Relaxed structures: Pm-3m ScPt3(100) on P21/m Y2S3(10-1)

5 cells of ScPt3(100) on 1 of Y2S3(10-1), with [010] along [010]; the film is strained by +1.0% and −4.7% in the plane and +2.3% along its normal. The learned potential PET-MAD placed the film on the substrate, for up to three pairs of terminations. DFT then relaxed up to 6 Å on each side of the interface, with the rest of the substrate held and the rest of the film rigid, and the same atoms of each slab alone.

The interface (45 Pt, 36 S, 15 Sc and 24 Y atoms), relaxed in r2SCAN+rVV10:
120
Lattice="4.0147 0 0 0 18.9253 0 0 0 44.8" pbc="T T F"
S 1.002 8.205 7.257
S 1.006 2.932 7.391
Y 1.002 5.604 7.55
Y 3.007 9.569 8.601
S 1 11.361 8.936
S 3.012 5.478 9.084
Y 3.013 2.661 9.217
S 1.005 16.111 10.091
Y 1 13.512 10.633
S 1.004 3.481 10.951
S 3.011 8.256 10.969
S 3.013 0.627 11.153
Y 3.013 16.859 11.745
Y 3.011 5.324 11.816
S 3.009 14.171 12.175
S 1.004 11.506 12.534
Y 1.005 8.859 12.655
Y 1.005 1.393 12.893
S 1.004 6.219 13.294
S 3.011 3.361 13.698
S 1.004 17.565 13.653
Y 3.011 12.321 14.125
S 3.011 9.428 14.546
Y 1.004 4.343 15.406
S 3.011 14.816 15.443
S 1.004 1.392 15.698
S 1.004 12.084 16.228
Y 1.004 16.446 16.156
Y 1.004 9.364 16.525
S 1.004 6.744 16.722
S 3.011 4.087 17.234
Y 3.011 1.467 17.431
S 3.011 17.672 17.728
Y 3.011 13.31 17.8
S 3.011 9.438 18.259
Y 3.011 6.487 18.55
S 1.004 14.94 18.514
S 1.004 1.403 19.41
Y 1.004 17.435 19.831
S 1.004 7.47 20.259
S 3.011 12.191 20.303
S 3.059 4.632 20.599
Y 3.033 9.38 21.035
Y 3.012 2.079 21.17
S 0.978 15.41 21.649
S 2.98 18.345 21.922
Y 1.064 5.607 22.146
Y 0.981 12.726 22.088
S 1.036 10.166 22.685
S 1.021 2.698 22.985
S 3.096 7.405 23.009
Y 2.985 15.788 23.39
Y 0.921 0.123 23.936
S 2.924 13.22 24.019
Y 1.127 8.23 24.729
S 1.13 5.467 24.813
Y 3.12 3.635 24.962
S 0.991 16.59 24.975
S 2.925 0.947 25.491
S 3.213 9.821 25.934
Sc 1.384 13.488 26.415
Sc 1.275 5.766 27.397
Pt 3.287 7.849 27.412
Pt 3.302 11.818 27.54
Sc 1.318 16.983 27.499
Pt 3.349 0.017 27.564
Sc 1.307 1.994 27.557
Pt 3.3 3.869 27.627
Pt 3.331 14.914 27.559
Sc 1.266 9.815 27.671
Pt 3.297 5.915 29.413
Pt 1.307 0.078 29.514
Pt 1.299 3.947 29.549
Pt 1.287 7.77 29.458
Pt 1.309 15.216 29.543
Pt 3.319 17.081 29.483
Pt 3.31 1.988 29.588
Pt 3.294 9.679 29.564
Pt 1.296 11.58 29.568
Pt 3.31 13.374 29.671
Pt 3.307 3.97 31.545
Sc 1.296 5.852 31.538
Pt 3.302 7.723 31.545
Sc 1.303 17.145 31.541
Pt 3.305 0.107 31.57
Sc 1.301 2.032 31.569
Sc 1.295 9.617 31.556
Pt 3.308 11.514 31.614
Sc 1.302 13.404 31.612
Pt 3.311 15.28 31.605
Pt 1.3 0.148 33.594
Pt 3.307 2.04 33.593
Pt 1.3 3.933 33.594
Pt 3.307 5.825 33.593
Pt 1.3 7.718 33.594
Pt 3.307 9.61 33.593
Pt 1.3 11.503 33.594
Pt 3.307 13.395 33.593
Pt 1.3 15.288 33.594
Pt 3.307 17.18 33.593
Pt 3.307 0.148 35.592
Pt 3.307 3.934 35.592
Pt 3.307 7.719 35.592
Pt 3.307 11.504 35.592
Pt 3.307 15.289 35.592
Sc 1.302 2.04 35.654
Sc 1.302 5.825 35.654
Sc 1.302 9.61 35.654
Sc 1.302 13.395 35.654
Sc 1.302 17.18 35.654
Pt 1.3 0.148 37.553
Pt 3.305 2.041 37.562
Pt 1.3 3.933 37.553
Pt 3.305 5.826 37.562
Pt 1.3 7.718 37.553
Pt 3.305 9.611 37.562
Pt 1.3 11.503 37.553
Pt 3.305 13.396 37.562
Pt 1.3 15.288 37.553
Pt 3.305 17.181 37.562

The strained slab of Pm-3m ScPt3(100) alone (45 Pt and 15 Sc atoms), relaxed in r2SCAN+rVV10:
60
Lattice="4.0147 0 0 0 18.9253 0 0 0 24" pbc="T T F"
Sc 1.316 2.052 7.002
Sc 1.316 5.837 7.002
Sc 1.316 9.622 7.003
Sc 1.316 13.407 7.003
Sc 1.316 17.192 7.003
Pt 3.323 0.16 7.071
Pt 3.323 3.945 7.071
Pt 3.323 7.729 7.071
Pt 3.323 11.515 7.071
Pt 3.323 15.3 7.071
Pt 1.316 0.159 9.037
Pt 1.316 3.945 9.037
Pt 1.316 7.73 9.037
Pt 1.316 11.515 9.037
Pt 1.316 15.3 9.037
Pt 3.323 2.052 9.061
Pt 3.323 5.837 9.061
Pt 3.323 9.622 9.061
Pt 3.324 13.407 9.061
Pt 3.323 17.192 9.061
Pt 3.324 0.159 11.076
Sc 1.316 2.052 11.073
Pt 3.324 3.944 11.076
Sc 1.316 5.837 11.073
Pt 3.324 7.73 11.076
Sc 1.316 9.622 11.073
Pt 3.324 11.514 11.076
Sc 1.316 13.407 11.073
Pt 3.324 15.3 11.076
Sc 1.316 17.192 11.073
Pt 1.317 0.16 13.097
Pt 3.324 2.052 13.097
Pt 1.317 3.945 13.097
Pt 3.324 5.837 13.097
Pt 1.317 7.73 13.097
Pt 3.324 9.622 13.097
Pt 1.317 11.515 13.097
Pt 3.324 13.407 13.097
Pt 1.317 15.3 13.097
Pt 3.324 17.192 13.097
Pt 3.323 0.161 15.095
Pt 3.323 3.946 15.095
Pt 3.323 7.731 15.095
Pt 3.323 11.516 15.095
Pt 3.323 15.301 15.095
Sc 1.318 2.052 15.158
Sc 1.318 5.837 15.158
Sc 1.318 9.622 15.158
Sc 1.318 13.407 15.158
Sc 1.318 17.192 15.158
Pt 1.316 0.16 17.057
Pt 3.322 2.053 17.066
Pt 1.316 3.945 17.057
Pt 3.322 5.838 17.066
Pt 1.316 7.73 17.057
Pt 3.322 9.623 17.066
Pt 1.316 11.515 17.057
Pt 3.322 13.408 17.066
Pt 1.316 15.3 17.057
Pt 3.322 17.193 17.066

The interface (45 Pt, 36 S, 15 Sc and 24 Y atoms), relaxed in r2SCAN+rVV10:
120
Lattice="4.0147 0 0 0 18.9253 0 0 0 44.8" pbc="T T F"
S 1.002 8.205 7
S 1.006 2.932 7.133
Y 1.002 5.604 7.293
Y 3.007 9.569 8.343
S 1 11.361 8.679
S 3.012 5.478 8.827
Y 3.013 2.661 8.96
S 1.005 16.111 9.834
Y 1 13.512 10.375
S 1.004 3.481 10.693
S 3.011 8.256 10.712
S 3.013 0.627 10.895
Y 3.013 16.859 11.487
Y 3.011 5.324 11.559
S 3.009 14.171 11.918
S 1.004 11.506 12.276
Y 1.005 8.859 12.398
Y 1.005 1.393 12.635
S 1.004 6.219 13.036
S 3.011 3.361 13.44
S 1.004 17.565 13.395
Y 3.011 12.321 13.868
S 3.011 9.428 14.288
Y 1.004 4.343 15.149
S 3.011 14.816 15.185
S 1.004 1.392 15.44
Y 1.004 16.446 15.899
S 1.004 12.084 15.97
Y 1.004 9.364 16.268
S 1.004 6.744 16.464
S 3.011 4.087 16.977
Y 3.011 1.467 17.173
Y 3.011 13.31 17.542
S 3.011 17.672 17.47
S 3.011 9.438 18.001
Y 3.011 6.487 18.292
S 1.004 14.94 18.256
S 1.004 1.403 19.153
Y 1.004 17.435 19.573
S 1.004 7.47 20.001
S 3.011 12.191 20.046
S 3.042 4.517 20.352
Y 3.079 9.442 20.748
Y 2.933 1.909 21.098
S 3.018 18.16 21.305
S 1.023 15.448 21.449
Y 1.049 5.508 21.812
Y 1.018 12.795 21.924
S 1.097 10.197 22.456
S 3.221 7.454 22.658
S 0.894 2.357 22.813
Y 3.023 15.895 23.047
S 3.029 13.38 23.657
Y 1.29 8.277 24.342
S 1.46 5.569 24.411
Y 0.692 0.365 24.936
S 2.754 17.402 25.204
S 2.683 1.933 25.691
Y 3.489 4.476 25.658
S 3.39 8.517 26.223
Pt 3.556 17.841 27.549
Pt 1.535 0.839 27.7
Pt 3.563 6.49 27.709
Pt 1.539 8.409 27.721
Pt 3.581 10.386 27.674
Pt 1.576 12.239 27.731
Pt 3.579 14.08 27.724
Pt 1.575 15.931 27.691
Pt 3.567 2.736 27.826
Pt 1.557 4.62 27.805
Sc 1.61 17.816 29.631
Pt 3.648 0.731 29.717
Sc 1.596 6.526 29.718
Pt 3.617 8.435 29.733
Sc 1.595 10.335 29.669
Pt 3.604 12.18 29.705
Sc 1.598 14.083 29.654
Pt 3.618 15.977 29.686
Sc 1.601 2.696 29.75
Pt 3.607 4.619 29.764
Pt 1.626 0.79 31.734
Pt 3.623 2.693 31.733
Pt 3.615 6.517 31.74
Pt 1.611 8.418 31.729
Pt 3.617 10.31 31.749
Pt 1.61 12.197 31.736
Pt 3.621 14.081 31.73
Pt 1.617 15.956 31.734
Pt 3.625 17.83 31.747
Pt 1.61 4.611 31.765
Pt 3.626 0.827 33.759
Sc 1.618 2.716 33.766
Pt 3.626 4.612 33.759
Sc 1.618 6.502 33.766
Pt 3.626 8.397 33.759
Sc 1.618 10.287 33.766
Pt 3.626 12.182 33.759
Sc 1.618 14.072 33.766
Pt 3.626 15.967 33.759
Sc 1.618 17.857 33.766
Pt 1.618 0.824 35.807
Pt 3.625 2.718 35.795
Pt 1.618 4.609 35.807
Pt 3.625 6.503 35.795
Pt 1.618 8.394 35.807
Pt 3.625 10.289 35.795
Pt 1.618 12.179 35.807
Pt 3.625 14.074 35.795
Pt 1.618 15.964 35.807
Pt 3.625 17.859 35.795
Pt 3.621 0.825 37.793
Pt 3.621 4.61 37.793
Pt 3.621 8.395 37.793
Pt 3.621 12.18 37.793
Pt 3.621 15.965 37.793
Sc 1.617 2.716 37.913
Sc 1.617 6.501 37.913
Sc 1.617 10.287 37.913
Sc 1.617 14.072 37.913
Sc 1.617 17.857 37.913

The strained slab of Pm-3m ScPt3(100) alone (45 Pt and 15 Sc atoms), relaxed in r2SCAN+rVV10:
60
Lattice="4.0147 0 0 0 18.9253 0 0 0 24" pbc="T T F"
Pt 1.746 0.816 6.913
Pt 3.753 2.708 6.917
Pt 1.746 4.6 6.913
Pt 3.753 6.493 6.917
Pt 1.746 8.386 6.913
Pt 3.753 10.278 6.917
Pt 1.746 12.171 6.913
Pt 3.753 14.063 6.917
Pt 1.746 15.956 6.913
Pt 3.753 17.849 6.917
Sc 1.746 2.708 8.827
Sc 1.746 6.493 8.826
Sc 1.746 10.278 8.827
Sc 1.746 14.063 8.827
Sc 1.746 17.849 8.826
Pt 3.753 0.816 8.875
Pt 3.753 4.601 8.875
Pt 3.753 8.386 8.875
Pt 3.753 12.171 8.875
Pt 3.753 15.956 8.875
Pt 1.746 0.816 10.898
Pt 3.754 2.709 10.89
Pt 1.746 4.601 10.898
Pt 3.754 6.494 10.89
Pt 1.746 8.386 10.898
Pt 3.754 10.279 10.89
Pt 1.746 12.171 10.898
Pt 3.754 14.064 10.89
Pt 1.746 15.956 10.898
Pt 3.754 17.849 10.89
Pt 3.754 0.817 12.91
Sc 1.747 2.707 12.918
Pt 3.754 4.603 12.91
Sc 1.747 6.492 12.918
Pt 3.754 8.387 12.91
Sc 1.747 10.277 12.918
Pt 3.754 12.173 12.91
Sc 1.747 14.062 12.918
Pt 3.754 15.958 12.91
Sc 1.747 17.848 12.918
Pt 3.754 2.709 14.947
Pt 3.754 6.494 14.947
Pt 3.754 10.279 14.947
Pt 3.754 14.064 14.947
Pt 3.754 17.849 14.947
Pt 1.747 0.815 14.958
Pt 1.747 4.6 14.958
Pt 1.747 8.385 14.958
Pt 1.747 12.17 14.958
Pt 1.747 15.955 14.958
Pt 3.749 0.815 16.945
Pt 3.749 4.6 16.945
Pt 3.749 8.385 16.945
Pt 3.749 12.171 16.945
Pt 3.749 15.956 16.945
Sc 1.746 2.707 17.064
Sc 1.746 6.492 17.064
Sc 1.746 10.277 17.064
Sc 1.746 14.062 17.064
Sc 1.746 17.847 17.064

The interface (45 Pt, 36 S, 15 Sc and 24 Y atoms), relaxed in r2SCAN+rVV10:
120
Lattice="4.0147 0 0 0 18.9253 0 0 0 46.08" pbc="T T F"
S 3.009 8.593 6.818
Y 3.005 6.223 8.046
Y 1.001 9.533 8.33
S 1.002 12.21 8.387
S 3.009 3.944 9.234
S 0.999 6.957 9.428
Y 3.01 12.554 10.079
S 3.01 9.795 10.362
Y 1.003 4.538 11.013
S 3.012 15.087 11.164
S 1.004 0.487 11.539
Y 1.003 16.681 12.095
S 1.003 12.187 12.155
Y 1.003 9.432 12.334
S 1.004 6.765 12.611
S 3.011 3.96 12.807
Y 3.012 1.281 13.138
Y 3.011 13.373 13.686
S 3.009 17.581 13.779
S 3.011 9.438 14.095
Y 3.011 6.487 14.386
S 1.004 14.94 14.35
S 1.004 1.403 15.247
Y 1.004 17.435 15.668
S 1.004 7.47 16.095
S 3.011 12.191 16.14
S 3.011 4.611 16.499
Y 3.011 9.351 16.87
Y 3.011 2.012 17.171
S 3.011 18.232 17.268
S 1.004 15.571 17.698
Y 1.004 12.866 17.794
Y 1.004 5.527 18.095
S 1.004 10.267 18.466
S 1.004 2.687 18.826
S 3.011 7.408 18.87
Y 3.011 16.368 19.298
S 3.011 13.475 19.718
Y 1.004 8.391 20.579
S 3.011 18.864 20.615
S 1.004 5.44 20.87
S 1.004 16.247 21.189
Y 1.004 1.496 21.257
S 1.006 10.898 21.739
Y 1.005 13.631 21.905
S 3.011 8.097 22.434
Y 3.011 5.484 22.595
S 3.012 2.721 22.849
Y 3.011 17.148 22.861
S 3.012 14.549 23.426
Y 3.014 10.595 23.591
S 1.004 18.763 23.813
S 1.006 5.163 24.668
Y 1.006 2.323 24.827
S 1.007 12.029 24.819
S 3.017 9.018 25.796
S 3.013 2.592 26.574
Y 3.016 5.329 26.631
Y 1.009 10.434 26.803
S 1.01 6.93 27.703
Pt 3.023 3.018 28.953
Pt 1.014 4.933 29.032
Pt 1.014 1.127 29.129
Pt 3.02 10.7 29.105
Pt 1.013 12.571 29.093
Pt 3.021 14.438 29.144
Pt 1.014 16.329 29.137
Pt 3.021 18.193 29.136
Pt 3.02 6.87 29.214
Pt 1.013 8.797 29.199
Sc 3.02 1.198 31.037
Pt 1.012 3.098 31.053
Sc 3.02 4.919 31.086
Sc 3.02 8.8 31.144
Pt 1.013 10.658 31.117
Sc 3.021 12.558 31.059
Pt 1.013 14.455 31.105
Sc 3.021 16.337 31.073
Pt 1.013 18.224 31.113
Pt 1.013 6.841 31.167
Pt 1.013 1.194 33.111
Pt 3.02 3.066 33.122
Pt 1.013 4.95 33.141
Pt 3.02 6.858 33.125
Pt 1.013 8.774 33.149
Pt 1.013 12.563 33.118
Pt 3.021 14.442 33.138
Pt 1.013 16.339 33.132
Pt 3.02 18.238 33.136
Pt 3.02 10.68 33.151
Sc 3.02 1.194 35.16
Pt 1.013 3.089 35.152
Sc 3.02 4.979 35.16
Pt 1.013 6.874 35.152
Sc 3.02 8.764 35.16
Pt 1.013 10.659 35.152
Sc 3.02 12.549 35.16
Pt 1.013 14.444 35.152
Sc 3.02 16.334 35.16
Pt 1.013 18.23 35.152
Pt 1.013 1.196 37.189
Pt 3.02 3.086 37.2
Pt 1.013 4.981 37.189
Pt 3.02 6.871 37.2
Pt 1.013 8.766 37.189
Pt 3.02 10.656 37.2
Pt 1.013 12.551 37.189
Pt 3.02 14.441 37.2
Pt 1.013 16.336 37.189
Pt 3.02 18.227 37.2
Pt 1.008 3.087 39.187
Pt 1.008 6.872 39.187
Pt 1.008 10.657 39.187
Pt 1.008 14.442 39.187
Pt 1.008 18.227 39.187
Sc 3.019 1.194 39.306
Sc 3.019 4.979 39.306
Sc 3.019 8.764 39.306
Sc 3.019 12.549 39.306
Sc 3.019 16.334 39.306
